Relaxed structures from a DFT study of Re at the coincidence interface of Mo(110) with N-terminated WC-type TaN(0001)

They can include metastable forms and reference structures, such as a clean host or a free molecule. Learned potentials proposed many of the starting structures, and made any amorphous part.

A slab (Mo88N56ReTa42), relaxed in r2SCAN with the first 43 atoms held:
187
Lattice="0 7.7175 0 -13.6428 0 0 0 0 34.03" pbc="T T F"
Ta -7.311 0.34 13.397
Ta -13.247 1.516 13.412
Ta -2.503 2.002 13.376
Ta -5.38 2.527 13.371
Ta -8.296 3.112 13.43
Ta -0.578 4.255 13.393
Ta -3.467 4.739 13.373
Ta -6.343 5.292 13.394
Ta -12.262 6.477 13.447
Ta -1.54 6.986 13.381
Ta -4.421 7.488 13.366
Ta -10.272 0.92 13.471
Ta -11.268 3.704 13.487
Ta -9.288 5.874 13.455
N -6.949 1.996 14.668
N -7.91 4.771 14.691
N -5.987 6.945 14.685
N -8.869 7.511 14.684
N -12.034 0.483 14.808
N -1.248 0.929 14.797
N -4.09 1.382 14.767
N -9.873 2.564 14.752
N -13.005 3.226 14.801
N -2.207 3.646 14.785
N -5.044 4.138 14.751
N -0.305 5.943 14.792
N -3.147 6.373 14.777
N -10.993 5.407 14.867
Mo -2.553 1.939 16.229
Mo -5.4 2.187 16.242
Mo -0.736 4.326 16.245
Mo -3.5 4.634 16.224
Mo -1.613 6.983 16.233
Mo -4.436 7.294 16.222
Mo -13.432 1.659 16.27
Mo -9.119 4.539 16.331
Mo -6.352 4.677 16.347
Mo -12.505 6.724 16.314
Mo -10.798 1.793 16.408
Mo -8.129 2.03 16.39
Mo -9.86 7.12 16.394
Mo -7.203 7.239 16.376
Mo -11.783 4.179 16.456
N -1.13 0.949 6.517
N -4.055 1.506 6.498
N -6.982 2.056 6.526
N -12.825 3.147 6.547
N -2.104 3.708 6.507
N -5.031 4.263 6.503
N -7.956 4.809 6.543
N -0.157 5.907 6.531
N -3.079 6.466 6.5
N -6.007 7.018 6.512
N -11.852 0.388 6.557
N -9.904 2.595 6.564
N -10.878 5.349 6.565
N -8.931 7.56 6.554
Ta -2.457 2.037 7.53
Ta -5.387 2.59 7.528
Ta -3.433 4.795 7.524
Ta -6.365 5.344 7.542
Ta -1.482 6.996 7.541
Ta -4.41 7.551 7.522
Ta -7.344 0.38 7.557
Ta -10.271 0.921 7.597
Ta -13.181 1.476 7.572
Ta -8.321 3.133 7.576
Ta -11.241 3.676 7.6
Ta -0.509 4.236 7.557
Ta -9.296 5.885 7.591
Ta -12.211 6.433 7.588
N -1.173 0.915 9.124
N -4.11 1.458 9.104
N -7.05 2.01 9.132
N -2.151 3.668 9.113
N -5.091 4.213 9.109
N -8.026 4.768 9.15
N -0.197 5.879 9.14
N -3.129 6.421 9.106
N -6.071 6.968 9.118
N -11.9 0.367 9.166
N -9.968 2.568 9.173
N -12.867 3.125 9.156
N -10.934 5.325 9.175
N -8.999 7.526 9.162
Ta -7.361 0.352 10.521
Ta -13.203 1.473 10.536
Ta -2.483 2.011 10.494
Ta -5.409 2.554 10.494
Ta -8.336 3.112 10.542
Ta -0.534 4.226 10.519
Ta -3.458 4.762 10.489
Ta -6.385 5.311 10.509
Ta -1.508 6.977 10.504
Ta -4.433 7.515 10.487
Ta -10.284 0.916 10.566
Ta -11.256 3.676 10.572
Ta -9.31 5.872 10.559
Ta -12.229 6.434 10.555
N -4.101 1.441 11.929
N -2.164 3.663 11.944
N -5.073 4.197 11.937
N -3.132 6.407 11.933
N -6.044 6.954 11.939
N -11.914 0.385 12.007
N -1.191 0.92 11.956
N -7.022 2.002 11.95
N -9.959 2.572 12.016
N -12.885 3.145 11.994
N -8.001 4.765 11.974
N -10.94 5.336 12.027
N -0.218 5.893 11.973
N -8.982 7.523 11.99
Mo -0.844 0.585 18.5
Mo -6.303 0.711 18.494
Mo -3.574 0.686 18.474
Mo -1.765 3.197 18.496
Mo -7.239 3.281 18.495
Mo -4.482 3.278 18.481
Mo -13.589 5.702 18.543
Mo -8.164 5.826 18.525
Mo -2.663 5.803 18.478
Mo -5.399 5.853 18.478
Mo -11.801 0.55 18.595
Mo -9.06 0.659 18.605
Mo -12.704 3.112 18.62
Mo -9.972 3.194 18.623
Mo -10.876 5.727 18.611
Mo -5.414 1.979 20.74
Mo -2.685 1.95 20.735
Mo -3.6 4.538 20.729
Mo -4.498 7.118 20.733
Mo -1.784 7.082 20.745
Mo -13.612 1.918 20.779
Mo -10.864 1.915 20.817
Mo -8.124 1.941 20.784
Mo -11.796 4.48 20.805
Mo -9.034 4.497 20.796
Mo -6.317 4.546 20.763
Mo -0.879 4.507 20.761
Mo -12.697 7.06 20.788
Mo -9.952 7.059 20.8
Mo -7.215 7.097 20.769
Mo -11.783 0.635 23.012
Mo -6.319 0.649 22.98
Mo -3.602 0.644 22.955
Mo -0.875 0.641 22.988
Mo -9.042 0.65 23.001
Mo -12.695 3.213 23.008
Mo -9.962 3.219 23.009
Mo -7.219 3.237 23.011
Mo -4.505 3.214 22.972
Mo -1.795 3.218 22.982
Mo -13.614 5.788 22.997
Mo -10.863 5.791 23.019
Mo -8.143 5.806 23.02
Mo -5.426 5.783 22.985
Mo -2.69 5.789 22.963
Mo -13.603 1.94 25.243
Mo -8.15 1.903 25.178
Mo -5.436 1.942 25.219
Mo -2.687 1.952 25.199
Mo -11.78 4.512 25.246
Mo -9.028 4.473 25.249
Mo -3.619 4.532 25.221
Mo -0.872 4.514 25.233
Mo -12.692 7.073 25.249
Re -9.964 7.057 25.227
Mo -7.201 7.063 25.23
Mo -4.487 7.085 25.157
Mo -1.796 7.103 25.237
Mo -10.856 1.899 25.264
Mo -6.318 4.493 25.263
Mo -3.674 0.715 27.342
Mo -9.951 3.152 27.317
Mo -1.802 3.237 27.34
Mo -4.394 3.3 27.318
Mo -8.253 5.729 27.316
Mo -2.71 5.856 27.312
Mo -11.771 0.608 27.352
Mo -8.962 0.569 27.358
Mo -0.881 0.679 27.351
Mo -12.664 3.235 27.358
Mo -13.641 5.781 27.354
Mo -10.858 5.776 27.352
Mo -6.75 1.802 27.518
Mo -5.883 7.195 27.518

A slab (Mo89N56ReTa42), relaxed in r2SCAN with the first 43 atoms held:
188
Lattice="0 7.7175 0 -13.6428 0 0 0 0 34.03" pbc="T T F"
Ta -7.311 0.34 13.397
Ta -13.247 1.516 13.412
Ta -2.503 2.002 13.376
Ta -5.38 2.527 13.371
Ta -8.296 3.112 13.43
Ta -0.578 4.255 13.393
Ta -3.467 4.739 13.373
Ta -6.343 5.292 13.394
Ta -12.262 6.477 13.447
Ta -1.54 6.986 13.381
Ta -4.421 7.488 13.366
Ta -10.272 0.92 13.471
Ta -11.268 3.704 13.487
Ta -9.288 5.874 13.455
N -6.949 1.996 14.668
N -7.91 4.771 14.691
N -5.987 6.945 14.685
N -8.869 7.511 14.684
N -12.034 0.483 14.808
N -1.248 0.929 14.797
N -4.09 1.382 14.767
N -9.873 2.564 14.752
N -13.005 3.226 14.801
N -2.207 3.646 14.785
N -5.044 4.138 14.751
N -0.305 5.943 14.792
N -3.147 6.373 14.777
N -10.993 5.407 14.867
Mo -2.553 1.939 16.229
Mo -5.4 2.187 16.242
Mo -0.736 4.326 16.245
Mo -3.5 4.634 16.224
Mo -1.613 6.983 16.233
Mo -4.436 7.294 16.222
Mo -13.432 1.659 16.27
Mo -9.119 4.539 16.331
Mo -6.352 4.677 16.347
Mo -12.505 6.724 16.314
Mo -10.798 1.793 16.408
Mo -8.129 2.03 16.39
Mo -9.86 7.12 16.394
Mo -7.203 7.239 16.376
Mo -11.783 4.179 16.456
Re -6.698 3.701 5.586
N -7.03 2.03 6.327
N -5.075 4.246 6.314
N -8.006 4.785 6.352
N -11.9 0.397 6.548
N -1.159 0.934 6.514
N -4.118 1.512 6.474
N -9.934 2.595 6.537
N -12.87 3.149 6.548
N -2.151 3.678 6.489
N -10.904 5.343 6.54
N -0.167 5.922 6.541
N -3.136 6.452 6.476
N -6.058 6.984 6.468
N -8.972 7.547 6.51
Ta -13.203 1.477 7.546
Ta -2.509 2.031 7.495
Ta -0.561 4.253 7.549
Ta -1.536 6.961 7.546
Ta -4.468 7.534 7.452
Ta -7.357 0.336 7.567
Ta -10.243 0.904 7.555
Ta -5.385 2.555 7.649
Ta -11.225 3.684 7.564
Ta -3.447 4.789 7.561
Ta -9.285 5.893 7.63
Ta -12.19 6.431 7.566
Ta -8.363 3.109 7.673
Ta -6.4 5.377 7.666
N -1.18 0.909 9.111
N -4.107 1.465 9.114
N -7.035 2.021 9.111
N -12.867 3.119 9.144
N -2.159 3.681 9.108
N -5.093 4.221 9.099
N -8.011 4.768 9.138
N -0.207 5.869 9.138
N -3.119 6.402 9.107
N -6.076 6.984 9.138
N -11.9 0.359 9.16
N -9.959 2.568 9.169
N -10.921 5.331 9.164
N -8.989 7.512 9.154
Ta -7.362 0.358 10.519
Ta -13.203 1.47 10.527
Ta -2.479 2.011 10.487
Ta -5.405 2.555 10.507
Ta -8.337 3.113 10.549
Ta -0.533 4.223 10.515
Ta -3.457 4.763 10.492
Ta -6.384 5.317 10.524
Ta -12.233 6.432 10.547
Ta -1.508 6.975 10.503
Ta -4.428 7.517 10.479
Ta -10.288 0.913 10.556
Ta -11.259 3.674 10.563
Ta -9.311 5.871 10.559
N -4.098 1.44 11.928
N -2.164 3.661 11.942
N -5.073 4.198 11.942
N -3.132 6.408 11.932
N -6.043 6.96 11.939
N -11.915 0.384 12.002
N -1.19 0.92 11.954
N -7.023 2.003 11.952
N -9.962 2.571 12.011
N -12.885 3.143 11.99
N -8.003 4.765 11.976
N -10.942 5.334 12.022
N -0.217 5.892 11.972
N -8.984 7.524 11.986
Mo -0.846 0.585 18.5
Mo -6.305 0.711 18.495
Mo -3.575 0.686 18.474
Mo -1.766 3.198 18.495
Mo -7.24 3.281 18.494
Mo -4.483 3.278 18.48
Mo -13.589 5.702 18.544
Mo -8.165 5.826 18.525
Mo -2.665 5.804 18.477
Mo -5.4 5.853 18.477
Mo -11.802 0.55 18.596
Mo -9.061 0.66 18.605
Mo -12.706 3.112 18.619
Mo -9.973 3.194 18.625
Mo -10.877 5.727 18.611
Mo -5.415 1.979 20.74
Mo -2.688 1.952 20.735
Mo -3.601 4.538 20.729
Mo -4.5 7.119 20.733
Mo -1.786 7.084 20.745
Mo -13.616 1.921 20.777
Mo -10.868 1.916 20.818
Mo -8.128 1.939 20.788
Mo -11.796 4.484 20.81
Mo -9.035 4.498 20.796
Mo -6.317 4.545 20.76
Mo -0.881 4.508 20.762
Mo -12.701 7.061 20.787
Mo -9.953 7.06 20.801
Mo -7.216 7.098 20.768
Mo -11.792 0.639 23.009
Mo -3.604 0.644 22.955
Mo -0.88 0.643 22.985
Mo -9.044 0.654 23.004
Mo -6.321 0.652 22.98
Mo -12.701 3.213 23.008
Mo -9.965 3.22 23.009
Mo -7.22 3.239 23.009
Mo -4.507 3.216 22.974
Mo -1.798 3.219 22.983
Mo -13.618 5.788 22.999
Mo -10.867 5.789 23.018
Mo -8.138 5.804 23.014
Mo -5.426 5.783 22.981
Mo -2.694 5.791 22.965
Mo -13.611 1.935 25.245
Mo -8.147 1.92 25.179
Mo -5.436 1.948 25.216
Mo -2.691 1.95 25.2
Mo -11.787 4.5 25.249
Mo -3.623 4.535 25.223
Mo -0.878 4.51 25.234
Mo -9.964 7.057 25.229
Mo -7.199 7.063 25.232
Mo -4.495 7.088 25.157
Mo -1.796 7.101 25.242
Mo -10.864 1.906 25.264
Mo -9.027 4.475 25.253
Mo -6.316 4.506 25.267
Mo -12.701 7.073 25.251
Mo -3.684 0.709 27.343
Mo -9.956 3.149 27.327
Mo -1.811 3.231 27.341
Mo -4.409 3.287 27.316
Mo -8.247 5.701 27.334
Mo -2.718 5.854 27.312
Mo -11.785 0.612 27.365
Mo -8.977 0.562 27.358
Mo -0.89 0.676 27.356
Mo -12.672 3.232 27.362
Mo -10.861 5.771 27.354
Mo -0.003 5.776 27.357
Mo -6.755 1.778 27.521
Mo -5.883 7.175 27.526

A slab (Mo88N56ReTa42), relaxed in r2SCAN with the first 43 atoms held:
187
Lattice="0 7.7175 0 -13.6428 0 0 0 0 34.03" pbc="T T F"
Ta -7.311 0.34 13.397
Ta -13.247 1.516 13.412
Ta -2.503 2.002 13.376
Ta -5.38 2.527 13.371
Ta -8.296 3.112 13.43
Ta -0.578 4.255 13.393
Ta -3.467 4.739 13.373
Ta -6.343 5.292 13.394
Ta -12.262 6.477 13.447
Ta -1.54 6.986 13.381
Ta -4.421 7.488 13.366
Ta -10.272 0.92 13.471
Ta -11.268 3.704 13.487
Ta -9.288 5.874 13.455
N -6.949 1.996 14.668
N -7.91 4.771 14.691
N -5.987 6.945 14.685
N -8.869 7.511 14.684
N -12.034 0.483 14.808
N -1.248 0.929 14.797
N -4.09 1.382 14.767
N -9.873 2.564 14.752
N -13.005 3.226 14.801
N -2.207 3.646 14.785
N -5.044 4.138 14.751
N -0.305 5.943 14.792
N -3.147 6.373 14.777
N -10.993 5.407 14.867
Mo -2.553 1.939 16.229
Mo -5.4 2.187 16.242
Mo -0.736 4.326 16.245
Mo -3.5 4.634 16.224
Mo -1.613 6.983 16.233
Mo -4.436 7.294 16.222
Mo -13.432 1.659 16.27
Mo -9.119 4.539 16.331
Mo -6.352 4.677 16.347
Mo -12.505 6.724 16.314
Mo -10.798 1.793 16.408
Mo -8.129 2.03 16.39
Mo -9.86 7.12 16.394
Mo -7.203 7.239 16.376
Mo -11.783 4.179 16.456
N -1.126 0.949 6.517
N -4.05 1.507 6.498
N -6.977 2.057 6.526
N -12.821 3.148 6.547
N -2.1 3.709 6.507
N -5.026 4.264 6.503
N -7.951 4.81 6.543
N -0.152 5.907 6.532
N -3.075 6.467 6.5
N -6.002 7.02 6.512
N -11.848 0.389 6.557
N -9.9 2.596 6.565
N -10.874 5.35 6.566
N -8.926 7.561 6.555
Ta -2.455 2.037 7.53
Ta -5.386 2.59 7.528
Ta -3.431 4.795 7.524
Ta -6.364 5.345 7.542
Ta -1.481 6.996 7.541
Ta -4.408 7.552 7.522
Ta -7.342 0.38 7.557
Ta -10.27 0.921 7.598
Ta -13.179 1.475 7.572
Ta -8.32 3.133 7.577
Ta -11.24 3.676 7.6
Ta -0.508 4.236 7.557
Ta -9.295 5.885 7.592
Ta -12.21 6.433 7.588
N -1.174 0.915 9.124
N -4.11 1.458 9.104
N -7.051 2.009 9.132
N -2.151 3.668 9.113
N -5.092 4.213 9.109
N -0.198 5.879 9.14
N -3.13 6.421 9.106
N -6.072 6.968 9.118
N -11.9 0.366 9.166
N -9.969 2.568 9.174
N -12.867 3.125 9.156
N -8.027 4.767 9.15
N -10.935 5.325 9.175
N -9 7.525 9.163
Ta -7.361 0.352 10.521
Ta -13.203 1.473 10.536
Ta -2.483 2.011 10.494
Ta -5.409 2.554 10.494
Ta -8.336 3.112 10.543
Ta -0.534 4.226 10.519
Ta -3.458 4.762 10.489
Ta -6.385 5.311 10.509
Ta -1.508 6.977 10.504
Ta -4.433 7.515 10.487
Ta -10.284 0.916 10.566
Ta -11.256 3.676 10.572
Ta -9.31 5.872 10.559
Ta -12.229 6.434 10.555
N -4.101 1.441 11.929
N -2.164 3.663 11.944
N -5.073 4.197 11.937
N -3.132 6.407 11.933
N -6.044 6.954 11.939
N -11.914 0.385 12.007
N -1.191 0.92 11.956
N -7.022 2.002 11.951
N -9.959 2.572 12.016
N -12.885 3.145 11.994
N -8.001 4.765 11.974
N -10.94 5.336 12.027
N -0.218 5.893 11.973
N -8.982 7.523 11.99
Mo -0.849 0.586 18.501
Mo -6.304 0.713 18.496
Mo -3.577 0.692 18.472
Mo -1.768 3.2 18.496
Mo -7.242 3.281 18.494
Mo -4.485 3.282 18.481
Mo -13.591 5.705 18.543
Mo -8.169 5.828 18.526
Mo -2.668 5.808 18.479
Mo -5.399 5.857 18.479
Mo -11.802 0.553 18.596
Mo -9.061 0.662 18.605
Mo -12.711 3.115 18.618
Mo -9.975 3.194 18.622
Mo -10.88 5.73 18.608
Mo -5.416 1.983 20.739
Mo -2.694 1.952 20.731
Mo -3.609 4.542 20.729
Mo -4.508 7.119 20.739
Mo -1.795 7.09 20.745
Mo -13.617 1.924 20.772
Mo -10.869 1.919 20.814
Mo -8.128 1.942 20.782
Mo -11.794 4.491 20.809
Mo -9.035 4.501 20.793
Mo -0.891 4.511 20.763
Mo -6.32 4.55 20.752
Mo -12.706 7.063 20.784
Mo -9.951 7.07 20.803
Mo -7.218 7.1 20.761
Mo -11.793 0.642 23.003
Mo -9.038 0.645 23.009
Mo -3.619 0.645 22.978
Mo -0.889 0.648 22.986
Mo -6.331 0.655 22.991
Mo -12.708 3.218 22.996
Mo -9.96 3.218 23.016
Mo -7.226 3.238 23.014
Mo -4.517 3.228 22.973
Mo -1.804 3.221 22.971
Mo -13.621 5.791 22.99
Mo -10.878 5.791 23.007
Mo -8.144 5.798 23.006
Mo -5.428 5.803 22.984
Mo -2.707 5.8 22.977
Mo -13.613 1.94 25.225
Mo -10.879 1.938 25.234
Mo -8.136 1.939 25.235
Mo -5.42 1.928 25.223
Mo -2.702 1.932 25.214
Mo -11.792 4.516 25.243
Mo -9.051 4.521 25.247
Mo -6.322 4.526 25.246
Mo -3.631 4.527 25.224
Mo -0.883 4.503 25.209
Mo -12.707 7.078 25.237
Mo -9.965 7.089 25.227
Re -7.206 7.057 25.243
Mo -4.531 7.08 25.234
Mo -1.79 7.081 25.226
Mo -9.058 0.634 27.338
Mo -6.341 0.653 27.318
Mo -3.609 0.706 27.309
Mo -0.869 0.69 27.345
Mo -7.234 3.155 27.314
Mo -4.499 3.185 27.316
Mo -1.797 3.235 27.342
Mo -8.211 5.793 27.327
Mo -2.63 5.794 27.321
Mo -11.784 0.621 27.354
Mo -9.982 3.185 27.354
Mo -12.712 3.259 27.353
Mo -10.849 5.787 27.361
Mo -0.011 5.806 27.356

A slab (Mo88N56ReTa42), relaxed in r2SCAN with the first 43 atoms held:
187
Lattice="0 7.7175 0 -13.6428 0 0 0 0 34.03" pbc="T T F"
Ta -7.311 0.34 13.397
Ta -13.247 1.516 13.412
Ta -2.503 2.002 13.376
Ta -5.38 2.527 13.371
Ta -8.296 3.112 13.43
Ta -0.578 4.255 13.393
Ta -3.467 4.739 13.373
Ta -6.343 5.292 13.394
Ta -12.262 6.477 13.447
Ta -1.54 6.986 13.381
Ta -4.421 7.488 13.366
Ta -10.272 0.92 13.471
Ta -11.268 3.704 13.487
Ta -9.288 5.874 13.455
N -6.949 1.996 14.668
N -7.91 4.771 14.691
N -5.987 6.945 14.685
N -8.869 7.511 14.684
N -12.034 0.483 14.808
N -1.248 0.929 14.797
N -4.09 1.382 14.767
N -9.873 2.564 14.752
N -13.005 3.226 14.801
N -2.207 3.646 14.785
N -5.044 4.138 14.751
N -0.305 5.943 14.792
N -3.147 6.373 14.777
N -10.993 5.407 14.867
Mo -2.553 1.939 16.229
Mo -5.4 2.187 16.242
Mo -0.736 4.326 16.245
Mo -3.5 4.634 16.224
Mo -1.613 6.983 16.233
Mo -4.436 7.294 16.222
Mo -13.432 1.659 16.27
Mo -9.119 4.539 16.331
Mo -6.352 4.677 16.347
Mo -12.505 6.724 16.314
Mo -10.798 1.793 16.408
Mo -8.129 2.03 16.39
Mo -9.86 7.12 16.394
Mo -7.203 7.239 16.376
Mo -11.783 4.179 16.456
N -1.132 0.95 6.517
N -4.057 1.507 6.498
N -6.984 2.057 6.526
N -12.827 3.148 6.547
N -2.106 3.709 6.507
N -5.032 4.264 6.503
N -7.958 4.81 6.543
N -0.159 5.908 6.531
N -3.081 6.467 6.5
N -6.009 7.019 6.512
N -11.854 0.389 6.557
N -9.906 2.596 6.564
N -10.88 5.35 6.565
N -8.933 7.561 6.554
Ta -2.457 2.038 7.53
Ta -5.388 2.59 7.528
Ta -3.433 4.795 7.524
Ta -6.366 5.345 7.542
Ta -1.483 6.996 7.541
Ta -4.41 7.552 7.522
Ta -7.344 0.38 7.556
Ta -10.271 0.921 7.597
Ta -13.181 1.476 7.572
Ta -8.321 3.134 7.576
Ta -11.241 3.676 7.599
Ta -0.509 4.237 7.557
Ta -9.297 5.886 7.591
Ta -12.211 6.434 7.587
N -1.173 0.915 9.124
N -4.109 1.458 9.104
N -7.05 2.009 9.132
N -2.151 3.668 9.113
N -5.091 4.213 9.109
N -8.026 4.767 9.15
N -0.197 5.879 9.14
N -3.129 6.421 9.106
N -6.071 6.968 9.118
N -11.9 0.367 9.166
N -9.968 2.568 9.173
N -12.867 3.125 9.156
N -10.934 5.325 9.175
N -8.999 7.526 9.162
Ta -7.361 0.352 10.521
Ta -13.203 1.473 10.536
Ta -2.483 2.011 10.494
Ta -5.409 2.554 10.494
Ta -8.336 3.112 10.542
Ta -0.533 4.226 10.519
Ta -3.458 4.762 10.489
Ta -6.385 5.311 10.509
Ta -1.508 6.977 10.504
Ta -4.433 7.515 10.487
Ta -10.284 0.916 10.566
Ta -11.256 3.676 10.572
Ta -9.31 5.872 10.559
Ta -12.229 6.434 10.555
N -4.101 1.441 11.929
N -2.164 3.663 11.944
N -5.073 4.197 11.937
N -3.132 6.407 11.933
N -6.044 6.954 11.939
N -11.914 0.385 12.007
N -1.191 0.92 11.956
N -7.023 2.002 11.95
N -9.959 2.572 12.016
N -12.886 3.145 11.994
N -8.001 4.765 11.974
N -10.94 5.336 12.027
N -0.218 5.894 11.973
N -8.982 7.523 11.99
Mo -0.846 0.587 18.5
Mo -6.305 0.712 18.495
Mo -3.575 0.688 18.473
Mo -1.766 3.199 18.495
Mo -7.24 3.283 18.494
Mo -4.483 3.279 18.48
Mo -13.589 5.704 18.544
Mo -8.165 5.828 18.526
Mo -2.664 5.806 18.477
Mo -5.4 5.855 18.477
Mo -11.802 0.552 18.597
Mo -9.061 0.661 18.606
Mo -12.706 3.114 18.62
Mo -9.973 3.196 18.626
Mo -10.878 5.729 18.612
Mo -5.417 1.981 20.737
Mo -2.688 1.955 20.734
Mo -3.6 4.542 20.727
Mo -4.499 7.122 20.732
Mo -1.785 7.089 20.742
Mo -13.618 1.926 20.779
Mo -10.868 1.92 20.819
Mo -8.128 1.941 20.788
Mo -11.796 4.488 20.811
Mo -9.035 4.501 20.797
Mo -6.316 4.547 20.76
Mo -0.881 4.512 20.761
Mo -12.701 7.065 20.787
Mo -9.953 7.063 20.803
Mo -7.214 7.099 20.772
Mo -11.792 0.643 23.009
Mo -3.606 0.646 22.954
Mo -0.884 0.647 22.987
Mo -9.044 0.658 23.004
Mo -6.318 0.656 22.982
Mo -12.703 3.218 23.011
Mo -9.965 3.224 23.01
Mo -7.221 3.245 23.009
Mo -4.506 3.219 22.97
Mo -1.803 3.225 22.986
Mo -13.618 5.792 22.998
Mo -10.868 5.794 23.019
Mo -8.137 5.807 23.016
Mo -5.42 5.783 22.983
Mo -2.692 5.794 22.961
Mo -13.616 1.935 25.245
Mo -8.146 1.928 25.177
Mo -5.433 1.963 25.21
Mo -2.7 1.957 25.198
Mo -11.785 4.503 25.249
Re -3.623 4.543 25.214
Mo -0.882 4.517 25.233
Mo -9.965 7.063 25.23
Mo -7.195 7.07 25.233
Mo -4.494 7.079 25.157
Mo -1.801 7.097 25.238
Mo -10.867 1.911 25.265
Mo -9.029 4.48 25.256
Mo -6.299 4.511 25.26
Mo -12.702 7.075 25.252
Mo -3.695 0.715 27.335
Mo -9.959 3.155 27.33
Mo -1.818 3.234 27.322
Mo -4.423 3.335 27.306
Mo -8.241 5.71 27.331
Mo -2.748 5.857 27.301
Mo -11.789 0.615 27.364
Mo -8.979 0.574 27.353
Mo -0.9 0.675 27.352
Mo -12.682 3.234 27.361
Mo -10.862 5.773 27.355
Mo -0.006 5.776 27.353
Mo -6.767 1.827 27.513
Mo -5.895 7.219 27.531
